Relaxed structures from a DFT study of one Xe atom in organosilicate glass (SiCOH) with two methyl groups to three Si (modelled as Si27C18O45H54)

They can include metastable forms, forms that only their symmetry keeps from distorting, and reference structures, such as a clean host or a free molecule. Many lattices were held, and may come from another functional. Learned potentials proposed many of the starting structures, and made any amorphous part.

A cell of the film with one added Xe (18 C, 54 H, 45 O, 27 Si and 1 Xe atoms), relaxed in r2SCAN+rVV10:
145
Lattice="12.579 0.0609 0.2249 0.062 11.8359 0.0011 0.2299 -0.0009 12.4264" pbc="T T T"
Si 2.463 9.291 0.223
O 8.269 11.185 0.34
H 3.064 4.197 0.356
H 7.368 8.196 0.387
C 6.531 8.901 0.433
O 11.884 0.263 0.479
Si 4.411 11.747 0.494
H 9.082 5.897 0.689
O 3.529 10.416 0.684
Si 2.209 1.988 1.034
H 11.535 3.115 1.037
H 5.73 8.453 1.03
C 10.973 9.439 1.028
H 1.777 7.101 1.107
Si 12.348 10.644 1.078
O 3.618 1.194 1.153
C 2.47 3.795 1.181
H 1.508 4.319 1.206
H 6 6.255 1.21
Si 7.069 10.489 1.195
O 5.83 11.551 1.238
H 10.713 6.191 1.312
H 5.557 4.545 1.358
H 10.044 9.874 1.401
C 9.76 5.699 1.526
C 2.319 7.97 1.501
H 9.938 4.621 1.564
H 11.217 8.558 1.631
C 5.44 5.535 1.814
H 4.383 5.8 1.767
H 3.302 7.631 1.842
H 2.993 4.008 2.117
O 1.199 1.518 2.207
H 1.782 8.337 2.381
O 0.255 10.88 2.395
H 8.943 1.855 2.558
O 7.627 10.261 2.704
O 8.58 7.818 3
Si 0.406 0.469 3.135
Si 9.026 6.262 3.112
O 7.722 5.338 3.461
Si 6.095 5.482 3.527
C 8.789 1.742 3.638
O 11.562 1.189 3.738
H 10.561 10.21 3.726
H 8.37 0.744 3.798
Si 8.295 9.233 3.769
H 8.049 2.487 3.947
H 2.831 5.39 3.861
Xe 4.076 10.114 4
H 1.085 5.428 4.192
O 5.473 4.208 4.319
O 10.083 6.099 4.352
O 5.739 6.832 4.382
O 1.28 0.197 4.468
Si 10.384 1.991 4.506
O 10.786 3.578 4.544
C 9.842 9.905 4.489
C 2.078 5.448 4.653
O 7.219 8.948 4.965
H 4.987 1.327 5.101
H 2.206 6.416 5.15
H 10.307 9.116 5.091
H 9.651 10.759 5.145
O 1.952 2.631 5.198
Si 10.348 4.89 5.396
H 6.663 1.649 5.574
Si 6.472 7.654 5.577
Si 1.585 1.15 5.734
C 5.617 1.835 5.837
Si 5.313 3.641 5.849
Si 2.287 4.087 5.871
O 10.339 1.489 6.064
O 9.016 4.542 6.257
O 7.583 6.722 6.297
O 3.825 4.036 6.414
O 11.553 5.32 6.396
H 0.222 8.01 6.495
H 7.374 11.026 6.483
O 2.798 0.572 6.623
O 0.273 1.16 6.66
O 5.377 8.088 6.666
H 11.748 9.492 6.705
H 5.435 1.38 6.813
O 6.406 4.392 6.797
Si 7.757 5.263 7.006
O 1.249 4.275 7.127
Si 11.361 1.629 7.313
C 12.16 8.703 7.344
O 4.109 10.253 7.343
H 8.747 10.3 7.332
H 8.451 0.218 7.374
C 7.992 11.093 7.384
Si 12.243 4.561 7.678
H 11.327 8.089 7.7
Si 2.953 11.285 7.785
O 11.436 3.148 7.863
Si 4.882 8.959 7.923
O 1.55 10.513 7.875
O 10.84 0.607 8.445
Si 0.501 9.442 8.491
C 8.072 5.474 8.805
O 3.888 8.043 8.792
O 6.122 9.486 8.824
H 4.299 3.017 8.868
Si 6.952 10.9 8.878
O 5.863 0.332 8.972
H 8.853 6.223 8.974
O 3.252 0.117 9.209
C 12.058 5.502 9.237
H 12.567 6.468 9.212
H 8.385 4.536 9.275
H 7.164 5.826 9.306
H 2.471 5.425 9.435
O 1.308 8.355 9.392
H 11.001 5.665 9.469
O 12.033 10.329 9.653
Si 11.439 11.818 9.843
Si 4.582 0.796 9.868
C 4.413 2.625 9.884
Si 2.752 7.819 9.93
H 12.49 4.918 10.054
H 8.048 2.131 10.22
O 7.821 10.849 10.248
H 5.28 3.114 10.34
C 2.676 6.027 10.327
O 12.511 0.994 10.421
H 3.516 2.906 10.446
H 3.643 5.705 10.73
O 10.212 11.726 10.871
H 1.907 5.807 11.075
C 8.004 1.716 11.233
O 3.191 8.686 11.23
O 4.819 0.183 11.349
Si 8.649 11.802 11.272
H 6.972 1.787 11.589
H 6.387 9.053 11.841
H 8.621 2.341 11.887
Si 12.715 1.451 11.971
O 1.733 1.59 12.033
H 10.786 2.98 11.989
H 12.299 3.891 11.966
C 11.81 3.002 12.374
H 11.03 9.118 12.421
O 1.249 10 12.421

A cell of the film (18 C, 54 H, 45 O and 27 Si atoms), relaxed in r2SCAN+rVV10:
144
Lattice="12.579 0.0609 0.2249 0.062 11.8359 0.0011 0.2299 -0.0009 12.4264" pbc="T T T"
O 0.953 9.573 0.2
H 7.414 8.241 0.274
O 8.171 11.253 0.286
H 2.92 4.295 0.425
C 6.541 8.896 0.373
Si 2.526 9.211 0.363
O 12.124 11.886 0.37
Si 4.361 11.778 0.481
H 9.059 5.929 0.693
O 3.332 10.567 0.735
O 3.669 1.324 1.039
Si 2.203 2.021 1.002
H 5.797 8.378 0.988
H 6.041 6.124 1.143
C 10.821 9.461 1.107
Si 12.341 10.475 1.131
C 2.358 3.83 1.24
Si 7.023 10.491 1.157
H 11.621 2.941 1.27
H 1.37 4.3 1.294
H 5.568 4.427 1.339
H 10.684 6.241 1.321
O 5.742 11.496 1.266
H 9.955 10.043 1.427
H 9.94 4.653 1.547
C 9.74 5.728 1.527
H 2.309 7.021 1.48
H 4.408 5.716 1.687
C 2.735 7.998 1.733
C 5.459 5.433 1.761
H 10.924 8.59 1.76
H 3.783 7.855 2.013
O 1.25 1.402 2.151
H 2.88 4.03 2.179
O 0.214 10.812 2.435
H 9.037 1.893 2.488
H 2.212 8.372 2.621
O 7.618 10.254 2.651
O 8.514 7.795 3.04
Si 0.449 0.407 3.127
Si 9 6.249 3.125
O 7.71 5.301 3.461
Si 6.079 5.427 3.489
C 8.859 1.719 3.556
H 8.462 0.705 3.655
O 11.644 1.198 3.751
Si 8.205 9.228 3.764
H 10.518 10.073 3.814
H 8.092 2.429 3.882
H 2.852 5.413 3.892
H 1.095 5.37 4.158
O 5.459 4.165 4.3
O 10.078 6.082 4.346
O 5.682 6.79 4.309
O 1.363 0.14 4.437
Si 10.421 1.971 4.483
C 9.731 9.878 4.548
O 10.793 3.563 4.557
C 2.069 5.419 4.655
O 7.045 8.975 4.894
H 9.554 10.796 5.115
H 5.023 1.291 5.16
O 1.963 2.591 5.181
H 2.136 6.38 5.177
H 10.106 9.12 5.245
Si 10.349 4.881 5.399
Si 6.388 7.63 5.508
H 6.704 1.663 5.577
Si 1.602 1.105 5.711
Si 5.318 3.629 5.843
C 5.661 1.831 5.866
Si 2.288 4.048 5.86
O 10.326 1.446 6.031
O 7.565 6.74 6.183
O 9.009 4.556 6.256
O 3.824 4.004 6.405
O 11.552 5.306 6.405
H 7.385 11.058 6.421
O 2.791 0.547 6.643
O 0.26 1.103 6.593
O 5.298 7.975 6.639
O 6.396 4.426 6.772
H 5.517 1.396 6.857
H 12.656 7.928 6.934
H 11.629 9.366 6.886
Si 7.742 5.311 6.957
O 1.248 4.228 7.113
O 4.086 10.185 7.237
H 8.421 0.278 7.33
Si 11.359 1.58 7.274
H 8.775 10.372 7.276
C 7.994 11.137 7.327
C 12.068 8.614 7.552
Si 12.244 4.515 7.669
Si 2.935 11.198 7.741
O 11.436 3.1 7.817
O 1.525 10.431 7.809
Si 4.867 8.919 7.871
H 11.249 8.045 8.001
O 10.848 0.565 8.419
Si 0.502 9.432 8.581
C 8.047 5.602 8.746
O 6.151 9.458 8.699
H 4.145 2.879 8.817
Si 6.95 10.883 8.806
O 5.828 0.283 8.935
H 8.846 6.338 8.886
O 3.904 8.088 8.854
H 7.145 5.999 9.224
O 3.299 11.784 9.205
H 8.333 4.68 9.262
C 12.075 5.41 9.259
H 12.589 6.373 9.268
H 2.488 5.466 9.454
H 11.021 5.57 9.506
O 1.353 8.412 9.519
O 12.099 10.394 9.743
Si 4.54 0.697 9.845
C 4.297 2.516 9.84
Si 11.428 11.857 9.858
H 7.948 2.08 10.044
H 12.513 4.79 10.049
Si 2.798 7.845 10.019
O 7.82 10.821 10.178
H 5.157 3.048 10.261
O 12.439 1.106 10.423
H 3.404 2.777 10.416
C 2.706 6.041 10.361
H 3.67 5.693 10.75
O 10.178 11.756 10.862
C 7.934 1.724 11.08
H 1.937 5.812 11.106
Si 8.597 11.818 11.203
O 4.819 0.09 11.325
O 3.274 8.647 11.354
H 6.91 1.808 11.456
H 8.56 2.395 11.678
H 6.346 9.05 11.802
Si 12.709 1.397 12.003
O 1.717 1.664 11.993
H 11.889 3.735 12.11
H 10.616 2.564 12.488
H 10.859 9.11 12.513
C 11.678 2.792 12.624

A cell of the film (18 C, 54 H, 45 O and 27 Si atoms), relaxed in r2SCAN+rVV10:
144
Lattice="12.579 0.0609 0.2249 0.062 11.8359 0.0011 0.2299 -0.0009 12.4264" pbc="T T T"
C 11.428 2.763 0.226
H 7.441 8.258 0.239
O 0.947 9.522 0.228
C 6.559 8.899 0.348
O 8.156 11.278 0.28
H 2.918 4.307 0.445
Si 2.531 9.198 0.37
O 12.165 11.863 0.351
Si 4.352 11.777 0.474
H 9.052 5.924 0.693
O 3.305 10.58 0.719
O 3.668 1.329 1.029
Si 2.204 2.029 1.002
H 5.825 8.364 0.959
H 6.051 6.12 1.143
C 10.807 9.477 1.103
Si 7.02 10.494 1.146
Si 12.347 10.46 1.133
H 11.633 2.932 1.289
C 2.363 3.835 1.26
H 1.375 4.304 1.325
H 5.58 4.423 1.338
H 10.679 6.253 1.312
O 5.725 11.479 1.266
H 9.952 10.078 1.416
H 9.949 4.658 1.544
C 9.74 5.731 1.523
H 2.369 7.017 1.51
H 4.417 5.711 1.681
C 2.782 8.004 1.748
C 5.468 5.428 1.759
H 10.886 8.605 1.758
H 3.834 7.882 2.019
O 1.251 1.397 2.144
H 2.892 4.025 2.197
O 0.212 10.811 2.436
H 9.029 1.915 2.495
H 2.261 8.378 2.637
O 7.617 10.253 2.638
O 8.514 7.795 3.039
Si 0.449 0.407 3.125
Si 9.003 6.25 3.124
O 7.715 5.3 3.462
Si 6.084 5.426 3.489
H 8.466 0.709 3.649
C 8.858 1.726 3.561
O 11.643 1.2 3.746
Si 8.201 9.231 3.756
H 10.514 10.076 3.81
H 8.09 2.428 3.9
H 2.855 5.423 3.899
H 1.097 5.371 4.159
O 5.463 4.165 4.302
O 10.084 6.083 4.342
O 5.684 6.789 4.305
O 1.361 0.144 4.436
Si 10.424 1.973 4.482
C 9.725 9.884 4.543
O 10.799 3.565 4.559
C 2.069 5.422 4.659
O 7.039 8.979 4.885
H 9.547 10.803 5.107
H 5.024 1.295 5.171
O 1.966 2.594 5.185
H 2.129 6.383 5.184
H 10.099 9.127 5.242
Si 10.353 4.884 5.397
Si 6.389 7.632 5.503
H 6.706 1.666 5.585
Si 1.603 1.107 5.712
Si 5.321 3.635 5.847
C 5.664 1.837 5.874
Si 2.29 4.051 5.863
O 10.33 1.446 6.031
O 7.571 6.747 6.175
O 9.012 4.56 6.253
O 3.827 4.01 6.408
O 11.555 5.309 6.405
H 7.381 11.059 6.415
O 2.793 0.545 6.641
O 0.263 1.106 6.597
O 5.301 7.972 6.639
O 6.399 4.435 6.773
H 5.521 1.404 6.867
H 12.63 7.926 6.946
H 11.61 9.369 6.902
Si 7.747 5.319 6.953
O 1.25 4.23 7.116
O 4.089 10.182 7.232
H 8.419 0.28 7.322
Si 11.361 1.582 7.275
H 8.773 10.374 7.267
C 7.992 11.138 7.32
C 12.053 8.618 7.567
Si 12.245 4.517 7.67
Si 2.935 11.192 7.736
O 11.437 3.103 7.816
O 1.526 10.424 7.799
Si 4.869 8.918 7.869
H 11.235 8.055 8.027
O 10.848 0.57 8.421
Si 0.503 9.436 8.583
C 8.057 5.618 8.74
O 6.154 9.457 8.697
H 4.139 2.872 8.809
Si 6.952 10.884 8.801
O 5.826 0.281 8.93
H 8.856 6.355 8.873
O 3.906 8.091 8.856
H 7.156 6.018 9.219
O 3.297 11.774 9.202
H 8.344 4.699 9.261
C 12.073 5.411 9.261
H 12.587 6.374 9.273
H 2.486 5.467 9.44
H 11.018 5.57 9.505
O 1.356 8.417 9.521
O 12.11 10.407 9.747
Si 4.538 0.691 9.84
C 4.287 2.51 9.833
Si 11.43 11.866 9.861
H 7.954 2.073 10.005
Si 2.799 7.842 10.019
H 12.509 4.789 10.051
O 7.826 10.824 10.17
H 5.141 3.046 10.258
C 2.704 6.036 10.35
O 12.434 1.123 10.424
H 3.389 2.766 10.404
H 3.668 5.687 10.736
O 10.182 11.757 10.867
C 7.943 1.735 11.047
H 1.935 5.803 11.094
Si 8.597 11.828 11.193
O 4.821 0.088 11.32
H 6.921 1.831 11.425
O 3.275 8.635 11.36
H 8.576 2.413 11.629
H 6.358 9.056 11.78
Si 12.713 1.396 12.006
O 1.715 1.692 11.99
H 11.818 3.704 12.118
H 10.846 9.129 12.509
H 10.601 2.495 12.556

A cell of the film with one added Xe (18 C, 54 H, 45 O, 27 Si and 1 Xe atoms), relaxed in r2SCAN+rVV10:
145
Lattice="12.1381 -0.1756 0.0355 -0.1779 12.2876 0.3125 0.0369 0.3095 12.2571" pbc="T T T"
O 1.012 7.246 0.188
Si 0.308 11.649 0.307
H 10.779 5.036 0.417
H 9.196 3.171 0.562
H 3.827 9.655 0.578
C 4.304 10.643 0.568
C 9.689 2.213 0.744
H 8.918 1.442 0.841
O 1.801 11.89 0.811
Si 10.595 9.238 1.017
H 5.308 10.546 0.989
O 4.035 1.077 1.132
O 7.071 4.537 1.059
O 4.697 6.903 1.2
Si 5.448 1.826 1.287
O 11.662 10.44 1.317
H 8.55 10.555 1.327
H 12.018 4.243 1.386
C 11.335 5.095 1.357
H 8.216 8.816 1.375
Si 0.093 6.86 1.476
Si 3.261 11.845 1.491
O 6.579 0.744 1.736
H 10.2 2.284 1.71
O 11.148 7.88 1.701
C 8.927 9.591 1.681
H 10.614 4.992 2.175
O 5.41 3.011 2.4
Si 6.524 4.209 2.579
O 1.058 6.777 2.777
Si 4.968 6.846 2.784
H 8.927 9.619 2.775
O 3.115 11.482 3.068
H 11.718 -0.024 3.161
O 8.63 0.058 3.21
O 5.765 5.506 3.183
O 5.877 8.12 3.206
O 6.398 10.696 3.218
H 8.478 2.895 3.287
O 2.134 9.086 3.442
Si 6.844 12.246 3.39
O 3.572 6.865 3.593
C 7.897 3.729 3.692
Si 2.095 7.496 3.769
H 11.099 10.589 3.79
H 8.574 4.575 3.855
H 1.415 1.06 3.957
H 0.995 2.777 4.12
Si 5.882 9.449 4.117
Si 2.934 10.305 4.15
C 11.129 11.59 4.229
H 10.892 5.987 4.349
O 6.314 0.589 4.389
H 2.655 2.235 4.391
C 1.603 1.965 4.535
O 4.383 9.756 4.637
H 7.512 3.416 4.668
H 10.806 7.717 4.707
Si 9.468 12.108 4.787
H 11.819 11.549 5.078
C 10.903 6.723 5.159
O 9.664 1.22 5.306
O 1.618 7.281 5.291
O 6.843 9.264 5.398
O 2.163 10.831 5.462
O 8.852 10.926 5.72
H 10.021 6.552 5.786
Si 5.871 0.403 5.954
H 10.174 4.148 6.094
Si 0.308 6.778 6.119
Si 1.267 1.775 6.338
O 4.118 12.349 6.3
H 5.626 2.782 6.448
Si 7.58 10.261 6.473
O 0.585 5.235 6.56
Si 10.231 1.785 6.726
Xe 6.729 6.026 6.743
O 11.832 1.576 6.757
H 3.649 5.564 6.831
Si 2.777 11.571 6.795
C 6.163 1.944 6.906
C 9.813 3.559 6.941
O 6.526 11.434 6.896
O 1.885 0.401 6.955
H 7.226 2.192 6.966
H 8.738 3.721 7.04
O 1.973 3.029 7.098
O 0.191 7.721 7.432
Si 1.604 4.518 7.616
H 8.825 8.508 7.565
H 10.303 3.94 7.844
C 3.155 5.488 7.805
H 3.81 9.592 7.786
O 9.529 0.895 7.893
H 5.784 1.826 7.927
C 8.146 9.292 7.915
C 3.127 10.373 8.138
H 2.962 6.504 8.163
H 7.314 8.817 8.441
H 3.852 5.007 8.501
H 2.207 9.893 8.486
H 8.697 9.918 8.621
O 0.77 4.383 9.009
H 9.678 6.907 8.964
Si 12.01 7.71 9.043
H 3.589 10.872 8.996
O 11.755 9.303 9.287
Si 9.482 0.399 9.43
H 10.788 5.637 9.516
H 7.068 4.13 9.563
C 10.56 6.706 9.581
H 7.027 11.769 9.573
O 1.21 7.45 9.823
O 10.141 11.294 9.845
H 7.203 1.071 10.049
H 2.055 1.724 10.048
H 6.136 7.757 9.991
H 3.323 2.958 10.142
H 8.037 5.388 10.339
C 7.565 12.409 10.281
O 10.19 1.524 10.36
Si 11.238 10.285 10.447
Si 1.117 3.94 10.537
C 7.607 4.391 10.482
C 2.386 2.615 10.596
H 8.427 3.677 10.598
H 10.299 6.945 10.618
C 6.108 7.976 11.064
O 0.328 11.317 11.062
Si 1.818 6.871 11.197
O 3.383 7.252 11.219
H 5.887 9.04 11.188
O 11.855 3.325 11.265
O 1.645 5.27 11.316
H 7.535 11.93 11.267
H 7.107 7.787 11.472
H 2.608 2.326 11.627
O 5.165 5.34 11.607
O 10.566 9.395 11.64
Si 10.932 2.065 11.698
H 4.429 11.264 11.778
Si 6.435 4.356 11.895
Si 4.83 6.92 11.862
O 5.899 2.821 12.128
O 11.898 0.907 12.295

A cell of the film with one added Xe (18 C, 54 H, 45 O, 27 Si and 1 Xe atoms), relaxed in r2SCAN+rVV10:
145
Lattice="12.1381 -0.1756 0.0355 -0.1779 12.2876 0.3125 0.0369 0.3095 12.2571" pbc="T T T"
O 11.998 0.596 0.203
O 1.189 7.141 0.26
H 10.843 5.089 0.388
H 3.95 9.536 0.442
C 4.412 10.531 0.428
Si 0.356 11.603 0.386
H 9.298 3.148 0.598
C 9.806 2.208 0.821
H 5.425 10.446 0.832
O 1.899 11.742 0.758
H 9.048 1.428 0.954
O 4.133 0.93 1.101
O 7.166 4.397 1.084
Si 10.752 9.118 1.196
Si 5.554 1.66 1.27
H 12.042 4.164 1.29
C 11.409 5.053 1.323
O 4.655 6.636 1.303
O 11.732 10.407 1.426
Si 3.373 11.692 1.406
Si 0.267 6.742 1.541
H 8.619 10.278 1.493
O 6.663 0.547 1.699
H 8.433 8.53 1.679
H 10.319 2.332 1.78
O 11.426 7.822 1.889
C 9.087 9.379 1.904
H 10.695 4.933 2.144
O 5.533 2.828 2.402
Si 6.64 4.027 2.603
O 1.232 6.507 2.827
Si 5.045 6.624 2.865
H 9.117 9.487 2.992
O 3.27 11.256 2.963
O 5.885 5.306 3.246
O 5.958 7.92 3.205
O 6.493 10.484 3.174
H 11.733 0.058 3.305
H 0.174 2.509 3.334
H 8.536 2.646 3.358
O 2.283 8.859 3.377
Si 6.848 12.053 3.381
H 1.561 3.582 3.571
O 8.434 12.23 3.629
C 8.025 3.549 3.7
H 8.76 4.361 3.754
O 3.701 6.641 3.758
Si 2.225 7.296 3.818
H 11.196 10.638 3.837
C 0.668 3.17 4.054
Si 5.97 9.259 4.101
Si 3.043 10.113 4.07
O 6.165 0.346 4.309
H -0.006 4.006 4.271
C 11.154 11.614 4.325
H 10.911 6.132 4.477
O 4.478 9.593 4.62
H 7.662 3.361 4.714
H 10.862 7.854 4.869
Si 9.459 12.005 4.885
O 2.032 0.979 5.221
H 11.826 11.573 5.187
C 10.955 6.852 5.301
O 1.698 7.198 5.332
O 2.205 10.682 5.319
O 9.564 1.091 5.449
O 6.929 9.087 5.388
Si 1.118 2.263 5.591
O 8.918 10.758 5.781
Si 5.817 0.223 5.906
H 10.085 6.683 5.946
Si 0.38 6.877 6.225
H 5.624 2.628 6.25
H 10.046 4.064 6.282
Si 2.475 11.968 6.295
O 4.082 12.148 6.424
O 11.94 1.594 6.45
Si 7.609 10.1 6.487
O 1.997 3.187 6.605
C 6.167 1.816 6.749
H 7.235 2.044 6.731
Si 10.35 1.673 6.757
O 0.551 5.369 6.806
O 6.553 11.3 6.829
H 3.724 5.661 6.93
C 9.834 3.399 7.126
H 8.768 3.478 7.364
O 0.378 7.92 7.467
Si 1.685 4.462 7.556
H 5.834 1.779 7.791
H 0.584 11.566 7.779
C 3.265 5.345 7.873
H 9.196 8.957 7.927
C 1.654 11.751 7.922
O 10.006 0.679 7.993
H 10.403 3.768 7.987
H 7.599 8.177 8.002
C 8.117 9.14 7.97
H 1.927 0.38 8.203
Xe 4.334 8.977 8.249
H 3.972 4.684 8.39
H 3.122 6.234 8.491
H 2.057 10.922 8.506
O 0.974 3.97 8.933
H 9.913 6.715 8.85
H 7.914 9.669 8.904
Si -0.001 7.934 9.04
H 7.043 11.999 9.333
H 11.114 5.54 9.416
O 11.686 9.288 9.389
Si 9.566 0.307 9.504
C 10.783 6.58 9.502
H 7.161 4.154 9.571
C 7.744 0.342 9.747
H 7.353 1.36 9.656
O 1.343 7.58 9.888
O 9.925 11.091 10.133
H 6.51 7.621 10.308
H 2.305 1.612 10.417
H 3.501 2.922 10.445
H 8.175 5.306 10.447
O 10.271 1.357 10.517
Si 1.228 3.812 10.529
C 7.708 4.317 10.507
H 10.454 6.755 10.533
H 8.504 3.568 10.568
Si 11.167 10.185 10.612
C 2.545 2.584 10.861
O 1.643 5.256 11.148
O 0.225 11.319 11.132
H 7.317 12.277 11.068
O 11.942 3.232 11.237
Si 1.928 6.839 11.196
O 3.516 7.121 11.232
C 6.295 7.807 11.365
H 6.072 8.872 11.48
O 5.242 5.176 11.645
H 4.511 11.161 11.639
Si 11.04 2.002 11.787
O 10.689 9.211 11.828
H 2.693 2.433 11.933
Si 6.536 4.218 11.917
H 7.205 7.591 11.937
Si 4.913 6.747 11.96
O 6.03 2.672 12.126

A cell of the film with one added Xe (18 C, 54 H, 45 O, 27 Si and 1 Xe atoms), relaxed in r2SCAN+rVV10:
145
Lattice="12.1381 -0.1756 0.0355 -0.1779 12.2876 0.3125 0.0369 0.3095 12.2571" pbc="T T T"
H 10.583 5.417 0.271
C 4.492 10.51 0.548
O 2.067 11.903 0.501
H 3.987 9.538 0.613
H 9.329 3.076 0.818
Si 10.737 9.473 0.909
O 4.341 0.991 0.971
C 9.992 2.222 0.98
H 5.478 10.419 1.012
H 11.758 4.443 1.149
H 8.327 9.212 1.14
O 7.183 4.595 1.151
C 11.16 5.353 1.2
O 4.697 6.847 1.2
O 11.859 10.634 1.172
H 8.776 10.925 1.192
H 9.379 1.368 1.288
Si 5.734 1.74 1.261
Si 3.452 11.811 1.327
Si 0.066 7.015 1.404
C 9.071 9.922 1.519
O 11.227 8.12 1.644
O 6.833 0.65 1.767
H 10.657 2.468 1.815
Xe 2.426 3.773 1.928
H 10.445 5.255 2.024
O 5.623 2.897 2.4
Si 6.588 4.206 2.637
H 9.016 9.901 2.609
O 0.981 6.84 2.735
Si 4.928 6.793 2.789
O 3.137 11.524 2.898
O 5.674 5.424 3.203
O 5.852 8.053 3.233
O 2.143 9.137 3.294
O 6.515 10.603 3.255
H 8.584 3.032 3.453
Si 6.955 12.153 3.463
O 3.509 6.871 3.553
H 11.494 11.632 3.613
Si 2.054 7.564 3.689
C 7.936 3.836 3.819
O 8.536 12.238 3.774
H 8.553 4.722 4.004
Si 2.927 10.368 3.998
Si 5.862 9.398 4.122
H 0.188 1.285 4.22
H 1.892 1.747 4.198
H 10.844 10.095 4.166
H 10.877 5.978 4.334
O 6.298 0.513 4.375
H 0.651 2.979 4.453
O 4.356 9.811 4.533
C 11.054 11.126 4.476
C 0.927 1.943 4.676
H 10.711 7.691 4.742
H 7.517 3.512 4.775
Si 9.492 11.889 5.06
C 10.877 6.694 5.161
O 1.571 7.439 5.217
O 2.137 10.93 5.285
H 11.808 11.073 5.267
O 6.714 9.184 5.476
O 9.841 0.993 5.568
H 10.034 6.457 5.818
O 4.202 0.18 5.924
Si 5.799 0.405 5.929
H 10.321 3.993 5.91
O 8.738 10.797 6.002
Si 0.328 6.802 6.053
H 5.671 2.797 6.4
O 0.72 5.253 6.378
Si 1.074 1.737 6.495
Si 7.374 10.169 6.61
H 8.768 3.801 6.743
Si 2.722 11.597 6.67
C 9.837 3.578 6.798
H 3.808 5.447 6.77
O 1.786 0.34 6.92
Si 10.197 1.782 6.949
C 6.173 1.94 6.862
H 7.245 2.135 6.921
O 6.337 11.39 6.924
O 1.96 2.987 7.058
O 11.771 1.568 7.287
O 0.224 7.678 7.41
Si 1.661 4.522 7.495
H 3.845 9.6 7.516
H 10.254 4.091 7.672
C 3.252 5.428 7.714
H 8.134 8.21 7.819
H 5.796 1.846 7.886
C 3.122 10.317 7.92
H 3.07 6.463 8.021
C 7.698 9.172 8.106
O 9.314 1.152 8.159
H 2.223 9.77 8.216
H 3.886 4.956 8.473
H 6.757 8.975 8.624
H 8.381 9.669 8.801
H 3.55 10.769 8.822
O 0.755 4.505 8.85
H 9.748 7.047 8.984
Si -0.054 7.959 8.973
O 11.857 9.393 9.172
Si 9.387 0.344 9.562
H 10.806 5.766 9.602
C 10.62 6.845 9.616
O 10.155 11.32 9.645
H 6.952 11.696 9.569
H 7.384 4.231 9.653
O 1.301 7.569 9.787
H 2.034 1.847 9.878
H 6.279 7.512 10.046
H 3.233 3.138 10.056
Si 11.317 10.411 10.295
H 7.136 0.757 10.411
Si 0.981 4.01 10.383
C 7.508 12.156 10.392
C 2.301 2.732 10.467
H 8.141 5.607 10.468
C 7.837 4.564 10.594
H 10.361 7.146 10.636
O 10.059 1.272 10.707
H 8.741 3.968 10.754
O 0.37 11.524 10.865
O 11.675 3.343 10.992
H 5.819 8.904 11.042
C 6.119 7.853 11.072
O 1.399 5.333 11.233
Si 1.804 6.89 11.16
O 3.405 7.048 11.208
H 7.533 11.45 11.229
H 2.507 2.414 11.491
O 10.706 9.554 11.543
H 7.08 7.79 11.597
O 5.263 5.221 11.683
H 4.666 11.053 11.743
Si 11.005 2.069 11.751
Si 4.853 6.795 11.879
Si 6.633 4.372 11.964
O 0.096 1.291 12.186
O 6.266 2.783 12.152
O 1.105 7.64 12.412
Si 0.554 12.107 12.38
